Relaxed structures from a DFT study of an adatom of Na on free-standing monolayer 2H-MoTe2

They can include metastable forms and reference structures, such as a clean host or a free molecule. Learned potentials proposed many of the starting structures, and made any amorphous part.

A slab (Mo36NaTe72, net moment 1 μB), relaxed in HSE06:
109
Lattice="21.0747 0 0 -10.5374 18.2512 0 0 0 20" pbc="T T F"
Te -8.713 17.21 7.039
Te 5.199 17.208 7.037
Te 0.008 2.036 7.125
Te 3.525 2.019 7.103
Te 7.031 2.028 7.089
Te 10.531 2.028 7.088
Te 14.038 2.019 7.103
Te 17.556 2.034 7.127
Te -1.756 5.109 7.064
Te 1.76 5.074 7.097
Te 5.269 5.07 7.095
Te 8.781 5.074 7.091
Te 12.293 5.07 7.096
Te 15.802 5.073 7.096
Te -3.517 8.115 7.094
Te 0.004 8.116 7.093
Te 3.517 8.116 7.091
Te 7.027 8.116 7.088
Te 10.535 8.116 7.088
Te 14.045 8.116 7.09
Te -5.267 11.151 7.085
Te -1.757 11.151 7.088
Te 1.754 11.151 7.085
Te 5.269 11.155 7.086
Te 8.781 11.166 7.101
Te 12.293 11.155 7.086
Te -7.018 14.187 7.101
Te -3.508 14.188 7.085
Te -0.005 14.188 7.084
Te 3.504 14.186 7.101
Te 7.021 14.207 7.092
Te 10.54 14.208 7.091
Te -5.245 17.231 7.088
Te -1.756 17.23 7.087
Te 1.732 17.231 7.089
Te 8.781 17.283 7.166
Mo 7.038 -0.001 8.878
Mo 10.524 0 8.878
Mo 5.283 3.038 8.881
Mo 8.782 3.043 8.877
Mo 12.279 3.037 8.881
Mo -1.753 3.146 8.882
Mo 1.792 3.06 8.89
Mo 15.77 3.061 8.89
Mo -3.507 6.089 8.883
Mo -0.007 6.092 8.883
Mo 3.515 6.094 8.881
Mo 7.026 6.089 8.878
Mo 10.536 6.09 8.877
Mo 14.048 6.093 8.881
Mo -5.273 9.131 8.878
Mo -1.756 9.129 8.878
Mo 1.76 9.131 8.878
Mo 5.274 9.132 8.877
Mo 8.781 9.127 8.877
Mo 12.288 9.131 8.877
Mo -3.513 12.164 8.876
Mo -0.001 12.165 8.876
Mo 3.508 12.152 8.877
Mo 7.008 12.179 8.88
Mo 10.553 12.179 8.88
Mo 14.054 12.152 8.877
Mo -8.773 15.221 8.882
Mo -5.25 15.205 8.878
Mo -1.756 15.2 8.876
Mo 1.737 15.204 8.878
Mo 5.258 15.221 8.882
Mo 8.781 15.173 8.887
Mo -10.359 18.21 8.879
Mo -6.999 18.223 8.883
Mo 3.488 18.222 8.882
Mo 6.844 18.205 8.879
Te 0.012 2.037 10.625
Te 17.552 2.035 10.621
Te 8.781 17.278 10.572
Te 3.537 2.017 10.664
Te 7.035 2.027 10.668
Te 10.527 2.027 10.669
Te 14.026 2.017 10.664
Te -1.756 5.115 10.699
Te 1.764 5.086 10.669
Te 5.273 5.072 10.664
Te 8.781 5.074 10.663
Te 12.289 5.072 10.663
Te 15.797 5.085 10.671
Te -3.517 8.121 10.663
Te 0.004 8.122 10.664
Te 3.518 8.12 10.665
Te 7.027 8.116 10.665
Te 10.535 8.116 10.665
Te 14.044 8.12 10.665
Te -5.266 11.152 10.668
Te -1.757 11.154 10.664
Te 1.752 11.152 10.668
Te 5.266 11.153 10.669
Te 8.781 11.163 10.655
Te 12.296 11.153 10.669
Te -7.014 14.184 10.656
Te -3.506 14.187 10.667
Te -0.007 14.187 10.668
Te 3.5 14.184 10.656
Te 7.014 14.198 10.672
Te 10.547 14.198 10.672
Te -8.709 17.206 10.722
Te -5.24 17.228 10.669
Te -1.756 17.228 10.666
Te 1.727 17.228 10.669
Te 5.195 17.205 10.724
Na 19.314 0.968 12.963

A slab (Mo36NaTe72, charge -1), relaxed in r2SCAN+rVV10:
109
Lattice="21.2375 0 0 -10.6187 18.3922 0 0 0 20" pbc="T T F"
Te 3.615 2.085 7.037
Te 7.08 2.05 7.217
Te 10.619 2.044 7.213
Te 14.164 2.049 7.207
Te 17.702 2.049 7.197
Te -1.775 5.124 7.2
Te 5.315 5.105 7.216
Te 8.856 5.113 7.192
Te 12.391 5.113 7.208
Te 15.934 5.113 7.223
Te -3.526 8.189 7.216
Te 0.007 8.192 7.193
Te 3.54 8.171 7.192
Te 7.08 8.173 7.212
Te 10.623 8.174 7.207
Te 14.165 8.178 7.204
Te -5.29 11.244 7.215
Te -1.756 11.248 7.199
Te 1.779 11.24 7.211
Te 5.314 11.24 7.201
Te 8.857 11.242 7.206
Te 12.395 11.243 7.222
Te -7.068 14.294 7.2
Te -3.521 14.303 7.194
Te 0.005 14.313 7.211
Te 3.547 14.309 7.199
Te 7.089 14.307 7.21
Te 10.627 14.307 7.197
Te -1.771 17.372 7.192
Te 1.772 17.374 7.202
Te 5.316 17.378 7.21
Te 8.879 17.388 7.222
Te 0.028 2.081 7.253
Te 1.759 5.064 7.278
Te -8.804 17.378 7.252
Te -5.352 17.384 7.277
Mo 0.018 0.011 9.014
Mo 7.117 0.01 9.001
Mo 14.155 0.006 8.998
Mo 17.694 0.024 9.003
Mo 3.524 0.254 9.004
Mo 1.985 2.921 9.004
Mo 5.262 3.037 9.007
Mo 8.855 3.09 9
Mo 12.395 3.069 9
Mo 15.939 3.051 9.007
Mo 19.403 3.113 9.014
Mo -3.529 6.147 9.006
Mo 7.103 6.122 8.999
Mo 10.615 6.129 9
Mo 14.153 6.142 9.002
Mo -0.061 6.189 9.007
Mo 3.568 6.157 9
Mo -5.307 9.198 9.003
Mo -1.743 9.221 9.003
Mo 1.781 9.188 8.999
Mo 5.298 9.198 8.997
Mo 8.856 9.2 8.999
Mo 12.395 9.186 9.002
Mo -7.06 12.263 9.005
Mo -3.505 12.272 9.003
Mo 0.005 12.265 8.999
Mo 3.552 12.272 8.996
Mo 7.083 12.255 8.998
Mo 10.612 12.278 9.006
Mo -5.289 15.248 9.007
Mo -1.77 15.341 9
Mo 1.785 15.332 8.997
Mo 5.312 15.328 8.998
Mo 8.867 15.312 9.003
Mo 12.398 15.251 9.014
Mo -0.004 18.382 8.998
Te 1.768 5.073 10.727
Te -5.34 17.386 10.729
Te 7.087 2.049 10.787
Te 10.619 2.042 10.785
Te 14.157 2.046 10.795
Te 17.693 2.047 10.818
Te 0.03 2.11 10.752
Te -1.778 5.138 10.816
Te 5.318 5.112 10.787
Te 8.856 5.113 10.806
Te 12.389 5.111 10.793
Te 15.93 5.116 10.786
Te -3.526 8.192 10.791
Te 0.01 8.198 10.813
Te 3.543 8.175 10.805
Te 7.078 8.175 10.784
Te 10.621 8.173 10.793
Te 14.164 8.178 10.8
Te -5.288 11.242 10.791
Te -1.752 11.25 10.804
Te 1.781 11.242 10.784
Te 5.312 11.239 10.791
Te 8.85 11.238 10.794
Te 12.395 11.238 10.786
Te -7.059 14.285 10.816
Te -3.514 14.303 10.812
Te 0.008 14.313 10.785
Te 3.546 14.308 10.794
Te 7.08 14.299 10.786
Te 10.62 14.3 10.816
Te -8.778 17.364 10.754
Te -1.767 17.373 10.806
Te 1.771 17.372 10.792
Te 5.305 17.374 10.787
Te 8.848 17.37 10.768
Te 3.618 2.087 10.978
Na 0.051 0.037 12.963

A slab (Mo36NaTe72, charge -1), relaxed in r2SCAN+rVV10:
109
Lattice="21.2375 0 0 -10.6187 18.3922 0 0 0 20" pbc="T T F"
Te 3.588 2.072 7.145
Te 1.788 5.144 7.137
Te 8.76 17.32 7.082
Te -5.27 17.369 7.137
Te 7.097 2.039 7.187
Te 10.628 2.043 7.177
Te 14.164 2.039 7.172
Te 17.708 2.02 7.179
Te -1.758 5.094 7.166
Te 5.315 5.127 7.187
Te 8.857 5.113 7.166
Te 12.397 5.112 7.177
Te 15.941 5.097 7.183
Te -3.539 8.171 7.174
Te -0.001 8.168 7.188
Te 3.541 8.191 7.165
Te 7.084 8.182 7.176
Te 10.626 8.18 7.176
Te 14.162 8.176 7.17
Te -5.312 11.241 7.173
Te -1.774 11.237 7.167
Te 1.763 11.242 7.172
Te 5.298 11.239 7.165
Te 8.848 11.246 7.17
Te 12.385 11.257 7.182
Te -7.086 14.323 7.165
Te -3.545 14.308 7.188
Te -0.002 14.298 7.172
Te 3.526 14.298 7.164
Te 7.061 14.29 7.183
Te 10.604 14.326 7.177
Te -1.754 17.364 7.165
Te 1.763 17.361 7.167
Te 5.287 17.362 7.184
Te 0.063 2.005 7.266
Te -8.852 17.445 7.266
Mo 3.705 0.07 8.968
Mo 15.934 3.044 8.971
Mo 5.327 3.076 8.969
Mo 8.868 3.08 8.966
Mo 12.401 3.064 8.967
Mo 19.448 3.08 8.967
Mo 1.912 3.173 8.968
Mo -3.523 6.128 8.967
Mo 0.018 6.106 8.967
Mo 7.101 6.14 8.965
Mo 10.619 6.131 8.966
Mo 14.168 6.136 8.967
Mo 3.519 6.166 8.966
Mo -1.778 9.203 8.967
Mo 1.778 9.205 8.965
Mo 5.304 9.208 8.964
Mo 8.854 9.207 8.965
Mo 12.398 9.202 8.966
Mo 15.924 9.194 8.966
Mo 7.063 12.239 8.965
Mo -7.073 12.277 8.966
Mo -3.538 12.251 8.966
Mo -0.01 12.256 8.966
Mo 3.533 12.264 8.965
Mo 10.603 12.278 8.969
Mo -1.758 15.33 8.966
Mo 1.769 15.32 8.965
Mo 5.28 15.31 8.968
Mo 12.391 15.302 8.966
Mo -5.323 15.356 8.966
Mo 8.813 15.352 8.971
Mo 7.083 18.347 8.972
Mo 10.381 18.256 8.973
Mo -3.52 18.356 8.966
Mo 0.007 18.382 8.965
Mo 3.512 18.389 8.966
Te 0.064 2.032 10.647
Te -8.828 17.431 10.645
Te 7.101 2.039 10.745
Te 5.316 5.131 10.745
Te 0 8.169 10.744
Te -3.544 14.308 10.744
Te 7.054 14.28 10.75
Te 10.627 2.042 10.754
Te 14.159 2.038 10.763
Te 17.706 2.027 10.76
Te 3.595 2.076 10.789
Te -1.761 5.101 10.766
Te 8.857 5.114 10.765
Te 12.396 5.112 10.755
Te 15.94 5.101 10.753
Te 1.79 5.152 10.795
Te -3.54 8.172 10.759
Te 3.543 8.192 10.764
Te 7.083 8.183 10.753
Te 10.625 8.18 10.755
Te 14.162 8.177 10.763
Te -5.312 11.241 10.759
Te -1.773 11.238 10.765
Te 1.764 11.242 10.759
Te 5.297 11.237 10.763
Te 8.845 11.243 10.762
Te 12.387 11.254 10.751
Te -7.082 14.317 10.765
Te -0.002 14.298 10.759
Te 3.524 14.296 10.767
Te 10.608 14.32 10.759
Te 8.737 17.305 10.85
Te -5.262 17.366 10.796
Te -1.753 17.364 10.765
Te 1.761 17.361 10.764
Te 5.275 17.361 10.751
Na 0.065 0.035 12.918

A slab (Mo36NaTe72, charge -1, net moment 2 μB), relaxed in r2SCAN+rVV10:
109
Lattice="21.2375 0 0 -10.6187 18.3922 0 0 0 20" pbc="T T F"
Te 3.599 2.034 7.113
Te 17.629 2.028 7.107
Te -0.002 8.205 7.144
Te 7.1 2.039 7.166
Te 10.616 2.039 7.162
Te 14.132 2.039 7.166
Te -0.002 2.106 7.238
Te -1.767 5.117 7.185
Te 1.771 5.126 7.173
Te 5.317 5.102 7.174
Te 8.852 5.109 7.165
Te 12.383 5.108 7.165
Te 15.919 5.099 7.174
Te -3.539 8.177 7.167
Te 3.535 8.181 7.168
Te 7.078 8.173 7.163
Te 10.618 8.174 7.167
Te 14.157 8.171 7.166
Te -5.309 11.238 7.165
Te -1.772 11.245 7.166
Te 1.767 11.248 7.163
Te 5.304 11.239 7.163
Te 8.848 11.24 7.168
Te 12.387 11.24 7.168
Te -7.079 14.305 7.164
Te -3.536 14.303 7.162
Te -0.003 14.305 7.163
Te 3.531 14.303 7.16
Te 7.073 14.303 7.161
Te 10.615 14.308 7.16
Te -8.842 17.389 7.18
Te -5.293 17.368 7.168
Te -1.762 17.363 7.159
Te 1.757 17.363 7.157
Te 5.287 17.366 7.169
Te 8.83 17.384 7.174
Mo 3.583 0.038 8.956
Mo 17.652 0.036 8.956
Mo 5.327 3.039 8.96
Mo 15.909 3.035 8.961
Mo 19.281 3.049 8.955
Mo 1.946 3.073 8.954
Mo 8.861 3.064 8.959
Mo 12.371 3.065 8.959
Mo 3.553 6.142 8.956
Mo 7.088 6.132 8.959
Mo 10.617 6.131 8.96
Mo 14.146 6.128 8.96
Mo 17.68 6.141 8.957
Mo 0.01 6.207 8.957
Mo -1.76 9.205 8.958
Mo 1.753 9.211 8.957
Mo 5.313 9.2 8.956
Mo 8.846 9.194 8.958
Mo 12.388 9.195 8.959
Mo 15.924 9.197 8.958
Mo -7.077 12.261 8.957
Mo -3.541 12.266 8.958
Mo -0.002 12.268 8.958
Mo 3.535 12.267 8.956
Mo 7.072 12.261 8.955
Mo 10.617 12.269 8.959
Mo -5.301 15.321 8.957
Mo -1.77 15.325 8.957
Mo 1.765 15.326 8.957
Mo 5.297 15.317 8.955
Mo 8.842 15.31 8.956
Mo 12.385 15.31 8.956
Mo -3.516 18.385 8.957
Mo -0.001 18.386 8.958
Mo 3.51 18.384 8.956
Mo 10.605 18.374 8.958
Te -0.001 2.136 10.645
Te -1.771 5.123 10.726
Te 1.775 5.132 10.736
Te 5.317 5.106 10.742
Te 15.919 5.102 10.743
Te -3.539 8.177 10.748
Te 3.536 8.182 10.744
Te -5.309 11.238 10.75
Te -1.772 11.246 10.75
Te 5.304 11.239 10.748
Te 8.844 11.239 10.746
Te 12.389 11.239 10.747
Te -7.075 14.3 10.746
Te 7.068 14.297 10.747
Te -8.82 17.375 10.715
Te -5.287 17.367 10.743
Te 5.281 17.364 10.74
Te 8.808 17.37 10.721
Te 3.599 2.036 10.8
Te 7.102 2.037 10.751
Te 10.616 2.037 10.755
Te 14.13 2.036 10.751
Te 17.629 2.029 10.807
Te 8.851 5.109 10.752
Te 12.383 5.108 10.754
Te -0.001 8.206 10.771
Te 7.076 8.174 10.751
Te 10.617 8.175 10.75
Te 14.158 8.172 10.751
Te 1.768 11.248 10.751
Te -3.536 14.303 10.753
Te -0.002 14.305 10.752
Te 3.531 14.303 10.751
Te 10.615 14.304 10.752
Te -1.762 17.363 10.755
Te 1.757 17.362 10.756
Na 0.002 0.146 12.894

A slab (Mo36NaTe72, charge -1), relaxed in r2SCAN+rVV10:
109
Lattice="21.2375 0 0 -10.6187 18.3922 0 0 0 20" pbc="T T F"
Te 0.046 2.073 7.136
Te -1.757 5.146 7.121
Te 5.316 5.113 7.147
Te 15.937 5.097 7.148
Te 10.622 8.175 7.147
Te -5.313 11.236 7.146
Te 1.759 11.24 7.146
Te 5.306 11.246 7.148
Te 12.386 11.24 7.149
Te -0.014 14.297 7.144
Te 10.612 14.318 7.143
Te 5.221 17.321 7.053
Te -8.811 17.364 7.114
Te -5.296 17.365 7.147
Te -1.775 17.361 7.146
Te 3.558 2.039 7.168
Te 7.088 2.043 7.156
Te 10.624 2.038 7.15
Te 14.167 2.02 7.161
Te 17.751 2.013 7.233
Te 1.774 5.128 7.169
Te 8.857 5.111 7.156
Te 12.4 5.1 7.157
Te -3.542 8.169 7.168
Te 0.001 8.189 7.151
Te 3.542 8.182 7.158
Te 7.085 8.18 7.154
Te 14.158 8.17 7.152
Te -1.777 11.24 7.152
Te 8.847 11.253 7.155
Te -7.085 14.305 7.165
Te -3.542 14.298 7.15
Te 3.519 14.292 7.157
Te 7.063 14.323 7.154
Te 1.747 17.359 7.156
Te 8.845 17.436 7.233
Mo 0.157 0.05 8.944
Mo 5.328 3.08 8.947
Mo 8.861 3.064 8.944
Mo 12.392 3.051 8.946
Mo 15.909 3.082 8.949
Mo -1.651 3.175 8.947
Mo 3.561 6.139 8.948
Mo 7.079 6.131 8.945
Mo 10.63 6.136 8.944
Mo 14.169 6.129 8.947
Mo -1.765 9.204 8.948
Mo 1.765 9.209 8.947
Mo 5.315 9.207 8.944
Mo 8.858 9.202 8.943
Mo 12.384 9.194 8.944
Mo 15.918 9.203 8.946
Mo 3.524 12.246 8.944
Mo 14.159 12.249 8.944
Mo -3.551 12.256 8.945
Mo -0.006 12.263 8.945
Mo 7.067 12.273 8.943
Mo 10.624 12.272 8.943
Mo -5.3 15.327 8.944
Mo -1.772 15.32 8.944
Mo 1.741 15.312 8.944
Mo 8.852 15.3 8.943
Mo -8.862 15.352 8.945
Mo 5.27 15.358 8.944
Mo 3.544 18.337 8.945
Mo 6.847 18.264 8.937
Mo -7.066 18.356 8.948
Mo -3.531 18.382 8.945
Mo -0.021 18.385 8.944
Mo 1.798 3.082 8.952
Mo -3.524 6.11 8.95
Mo -0.023 6.161 8.951
Te 17.741 2.015 10.626
Te 8.844 17.422 10.619
Te 3.568 2.036 10.728
Te 7.091 2.042 10.734
Te 10.622 2.037 10.739
Te 14.159 2.019 10.731
Te 0.055 2.076 10.744
Te 1.78 5.137 10.731
Te 5.32 5.115 10.746
Te 8.857 5.112 10.733
Te 12.397 5.101 10.734
Te 15.931 5.103 10.747
Te -3.543 8.173 10.728
Te 0.002 8.194 10.746
Te 3.545 8.186 10.734
Te 7.086 8.181 10.732
Te 10.621 8.177 10.739
Te 14.155 8.174 10.738
Te -5.314 11.239 10.744
Te -1.777 11.243 10.739
Te 1.76 11.242 10.743
Te 5.307 11.246 10.738
Te 12.385 11.24 10.736
Te 8.847 11.252 10.729
Te -7.084 14.304 10.722
Te -3.541 14.298 10.738
Te -0.014 14.298 10.745
Te 3.519 14.291 10.729
Te 7.061 14.317 10.73
Te 10.615 14.312 10.742
Te -5.293 17.362 10.743
Te -1.774 17.36 10.742
Te 1.745 17.358 10.732
Te -1.758 5.15 10.777
Te 5.223 17.319 10.83
Te -8.808 17.359 10.775
Na 19.404 0.98 12.947

A slab (Mo36NaTe72, charge -1, net moment 2 μB), relaxed in HSE06:
109
Lattice="21.0747 0 0 -10.5374 18.2512 0 0 0 20" pbc="T T F"
Te 3.607 2.025 7.117
Te 17.494 1.98 7.114
Te 0.002 8.147 7.144
Te 8.694 17.203 7.121
Te 7.06 2.02 7.178
Te 10.543 2.02 7.165
Te 14.024 2.015 7.164
Te 15.811 5.045 7.182
Te -1.731 5.051 7.205
Te 1.78 5.117 7.156
Te 5.286 5.077 7.182
Te 8.793 5.071 7.167
Te 12.296 5.067 7.166
Te -3.507 8.106 7.164
Te 3.515 8.132 7.167
Te 7.03 8.118 7.172
Te 10.543 8.116 7.171
Te 14.056 8.107 7.17
Te -5.273 11.155 7.166
Te -1.762 11.157 7.166
Te 1.751 11.164 7.164
Te 5.261 11.155 7.164
Te 8.78 11.157 7.168
Te 12.29 11.165 7.178
Te -7.033 14.208 7.163
Te -3.518 14.197 7.175
Te -0.007 14.192 7.163
Te 3.495 14.189 7.162
Te 7.001 14.177 7.171
Te 10.522 14.214 7.186
Te -5.231 17.231 7.152
Te -1.743 17.228 7.159
Te 1.739 17.224 7.16
Te 5.229 17.22 7.182
Te -8.781 17.295 7.24
Te 0.039 2.054 7.289
Mo 3.645 0.052 8.962
Mo 5.314 3.037 8.961
Mo 8.81 3.044 8.956
Mo 12.287 3.039 8.955
Mo 15.782 2.991 8.96
Mo 19.127 2.98 8.959
Mo 2 3.115 8.96
Mo -3.518 6.093 8.953
Mo 3.534 6.123 8.956
Mo 7.049 6.091 8.956
Mo 10.545 6.085 8.955
Mo 14.047 6.075 8.954
Mo 0.038 6.173 8.956
Mo -5.263 9.128 8.952
Mo -1.753 9.133 8.952
Mo 1.748 9.149 8.953
Mo 5.27 9.142 8.954
Mo 8.787 9.134 8.956
Mo 12.301 9.128 8.955
Mo -7.019 12.181 8.956
Mo -3.518 12.165 8.953
Mo -0.006 12.173 8.953
Mo 3.505 12.172 8.954
Mo 7.015 12.154 8.957
Mo 10.523 12.175 8.961
Mo -5.278 15.215 8.958
Mo -1.75 15.21 8.954
Mo 1.745 15.202 8.954
Mo 5.241 15.185 8.959
Mo 8.73 15.206 8.965
Mo 12.301 15.19 8.963
Mo 10.359 18.137 8.964
Mo -3.48 18.224 8.958
Mo 0 18.24 8.955
Mo 3.468 18.243 8.957
Mo 6.98 18.24 8.964
Te 0.038 2.084 10.6
Te 7.066 2.02 10.738
Te 10.544 2.02 10.745
Te 14.019 2.016 10.749
Te -1.738 5.062 10.705
Te 5.288 5.083 10.733
Te 8.795 5.072 10.744
Te 12.296 5.069 10.742
Te 15.81 5.052 10.727
Te -3.508 8.109 10.739
Te 3.515 8.136 10.742
Te 7.029 8.119 10.738
Te 10.544 8.115 10.739
Te 14.058 8.107 10.736
Te -5.269 11.152 10.74
Te -1.762 11.156 10.738
Te 1.75 11.164 10.741
Te 5.257 11.153 10.745
Te 8.777 11.152 10.747
Te 12.295 11.16 10.735
Te -3.515 14.194 10.734
Te -0.007 14.19 10.744
Te 3.491 14.186 10.749
Te 6.992 14.167 10.748
Te 10.523 14.206 10.739
Te 1.736 17.223 10.749
Te 5.216 17.218 10.736
Te -8.76 17.282 10.663
Te 3.612 2.03 10.805
Te 17.49 1.987 10.806
Te 1.782 5.128 10.758
Te 0.001 8.151 10.763
Te -7.025 14.199 10.752
Te -5.222 17.227 10.765
Te -1.74 17.226 10.751
Te 8.672 17.191 10.795
Na 0.044 0.164 12.886

A slab (Mo36NaTe72, charge -1), relaxed in HSE06:
109
Lattice="21.0747 0 0 -10.5374 18.2512 0 0 0 20" pbc="T T F"
Te 1.779 5.104 7.146
Te -5.228 17.24 7.145
Te 8.665 17.17 7.066
Te 7.053 2.023 7.199
Te 10.553 2.027 7.184
Te 14.056 2.02 7.173
Te 17.578 1.989 7.199
Te 3.576 2.065 7.157
Te -1.74 5.043 7.167
Te 5.278 5.096 7.199
Te 8.794 5.077 7.174
Te 12.306 5.071 7.184
Te 15.826 5.051 7.198
Te -3.512 8.105 7.18
Te -0.001 8.096 7.199
Te 3.514 8.13 7.167
Te 7.032 8.126 7.185
Te 10.545 8.122 7.184
Te 14.053 8.114 7.174
Te -1.764 11.149 7.17
Te -5.275 11.158 7.179
Te 1.744 11.151 7.178
Te 5.252 11.151 7.178
Te 8.777 11.163 7.173
Te 12.286 11.18 7.199
Te -7.041 14.223 7.168
Te -3.527 14.203 7.2
Te -0.009 14.186 7.177
Te 3.49 14.182 7.168
Te 6.995 14.175 7.2
Te 10.512 14.227 7.197
Te -1.74 17.23 7.167
Te 1.746 17.224 7.178
Te 5.235 17.221 7.198
Te 0.08 1.972 7.302
Te -8.792 17.334 7.304
Mo 14.016 0.002 8.969
Mo 3.697 0.09 8.975
Mo 12.315 3.038 8.967
Mo 15.804 3.007 8.973
Mo -1.769 3.061 8.974
Mo 5.298 3.059 8.973
Mo 8.812 3.057 8.967
Mo 1.927 3.157 8.975
Mo 0.012 6.046 8.97
Mo -3.481 6.08 8.968
Mo 3.494 6.132 8.969
Mo 7.053 6.102 8.967
Mo 10.544 6.088 8.966
Mo 14.06 6.092 8.967
Mo -1.767 9.132 8.965
Mo 1.768 9.132 8.966
Mo 5.259 9.132 8.966
Mo 8.789 9.145 8.968
Mo 12.305 9.13 8.967
Mo 15.801 9.123 8.965
Mo 7.01 12.136 8.97
Mo -7.013 12.197 8.968
Mo -3.513 12.155 8.965
Mo -0.015 12.159 8.964
Mo 3.495 12.169 8.967
Mo 10.505 12.184 8.974
Mo -5.297 15.24 8.97
Mo -1.745 15.216 8.966
Mo 1.748 15.192 8.966
Mo 5.219 15.182 8.973
Mo 8.724 15.24 8.98
Mo 12.301 15.186 8.974
Mo 10.233 18.08 8.98
Mo -3.48 18.21 8.969
Mo 0 18.24 8.966
Mo 7.021 18.182 8.979
Te 0.08 1.996 10.623
Te -8.772 17.323 10.621
Te 7.059 2.023 10.739
Te 10.553 2.026 10.749
Te 5.281 5.102 10.739
Te 12.305 5.072 10.748
Te 15.823 5.058 10.739
Te -0.002 8.101 10.733
Te 7.031 8.126 10.749
Te 10.546 8.12 10.749
Te 12.291 11.174 10.739
Te -3.523 14.2 10.732
Te 6.985 14.162 10.747
Te 5.219 17.219 10.748
Te 14.05 2.021 10.766
Te 17.573 1.999 10.752
Te 3.585 2.07 10.79
Te -1.744 5.054 10.771
Te 1.78 5.115 10.796
Te 8.795 5.078 10.758
Te -3.512 8.108 10.751
Te 3.514 8.134 10.766
Te 14.055 8.114 10.757
Te -1.764 11.15 10.758
Te 5.249 11.148 10.757
Te -5.272 11.156 10.751
Te 1.742 11.151 10.753
Te 8.774 11.157 10.767
Te -7.033 14.214 10.771
Te -0.009 14.184 10.753
Te 3.484 14.179 10.769
Te 10.519 14.218 10.755
Te -5.218 17.236 10.796
Te -1.736 17.228 10.765
Te 1.741 17.223 10.755
Te 8.645 17.159 10.882
Na 0.074 0.043 12.934

A slab (Mo36NaTe72, charge -1), relaxed in HSE06:
109
Lattice="21.0747 0 0 -10.5374 18.2512 0 0 0 20" pbc="T T F"
Te 3.608 2.017 7.111
Te 17.483 1.987 7.127
Te 0 8.145 7.144
Te -5.212 17.223 7.149
Te 8.703 17.218 7.143
Te 7.064 2.013 7.183
Te 10.544 2.018 7.17
Te 14.021 2.016 7.173
Te -1.75 5.06 7.207
Te 1.764 5.083 7.193
Te 5.283 5.062 7.187
Te 8.791 5.068 7.171
Te 12.29 5.068 7.174
Te 15.8 5.051 7.186
Te -3.512 8.111 7.175
Te 3.511 8.116 7.171
Te 7.026 8.112 7.179
Te 10.539 8.116 7.175
Te 14.051 8.111 7.176
Te 5.263 11.149 7.17
Te -5.272 11.158 7.17
Te -1.76 11.155 7.172
Te 1.755 11.155 7.175
Te 8.781 11.158 7.174
Te 12.29 11.168 7.186
Te -7.028 14.212 7.17
Te -3.51 14.193 7.182
Te 0 14.186 7.168
Te 3.501 14.185 7.169
Te 7.008 14.181 7.181
Te 10.528 14.22 7.187
Te -1.732 17.222 7.162
Te 1.744 17.22 7.167
Te 5.228 17.22 7.183
Te 0.008 2.07 7.277
Te -8.77 17.306 7.252
Mo 3.679 0.044 8.967
Mo 1.99 3.036 8.967
Mo 5.311 3.019 8.967
Mo 8.811 3.041 8.962
Mo 12.282 3.038 8.962
Mo 15.773 3.002 8.968
Mo 19.121 2.995 8.968
Mo 3.534 6.108 8.962
Mo 7.045 6.082 8.961
Mo 10.539 6.087 8.96
Mo 14.041 6.079 8.961
Mo 17.542 6.095 8.961
Mo 0.008 6.181 8.964
Mo -5.269 9.135 8.959
Mo -1.749 9.134 8.959
Mo 1.748 9.133 8.96
Mo 5.263 9.133 8.96
Mo 8.785 9.133 8.961
Mo 12.295 9.129 8.961
Mo -7.015 12.184 8.962
Mo -3.515 12.162 8.959
Mo -0.004 12.169 8.959
Mo 3.511 12.168 8.96
Mo 7.016 12.152 8.963
Mo 10.523 12.182 8.967
Mo -8.772 15.192 8.968
Mo -5.268 15.215 8.963
Mo -1.74 15.207 8.96
Mo 1.75 15.197 8.961
Mo 5.244 15.189 8.965
Mo 8.745 15.208 8.971
Mo -3.464 18.217 8.963
Mo 0.005 18.237 8.961
Mo 3.473 18.24 8.964
Mo 6.965 18.246 8.971
Mo 10.377 18.181 8.97
Te 0.009 2.101 10.631
Te 7.07 2.012 10.743
Te -1.757 5.072 10.72
Te 1.769 5.093 10.734
Te 5.285 5.068 10.739
Te 8.792 5.069 10.75
Te 12.29 5.07 10.747
Te 15.798 5.058 10.739
Te -3.513 8.114 10.744
Te 3.512 8.119 10.749
Te 7.026 8.113 10.741
Te 10.54 8.116 10.746
Te 14.052 8.112 10.743
Te -5.269 11.156 10.748
Te -1.76 11.155 10.746
Te 1.754 11.155 10.744
Te 12.294 11.163 10.739
Te -3.507 14.191 10.738
Te 10.531 14.211 10.748
Te 5.216 17.217 10.748
Te -8.748 17.293 10.663
Te 3.614 2.019 10.823
Te 10.543 2.017 10.752
Te 14.015 2.016 10.755
Te 17.478 1.993 10.81
Te -0.001 8.15 10.777
Te 5.26 11.146 10.751
Te 8.778 11.153 10.752
Te -7.02 14.203 10.756
Te -0.001 14.185 10.751
Te 3.497 14.182 10.755
Te 7 14.171 10.75
Te -5.203 17.219 10.778
Te -1.729 17.22 10.759
Te 1.74 17.219 10.755
Te 8.681 17.205 10.784
Na 0.048 0.127 12.889
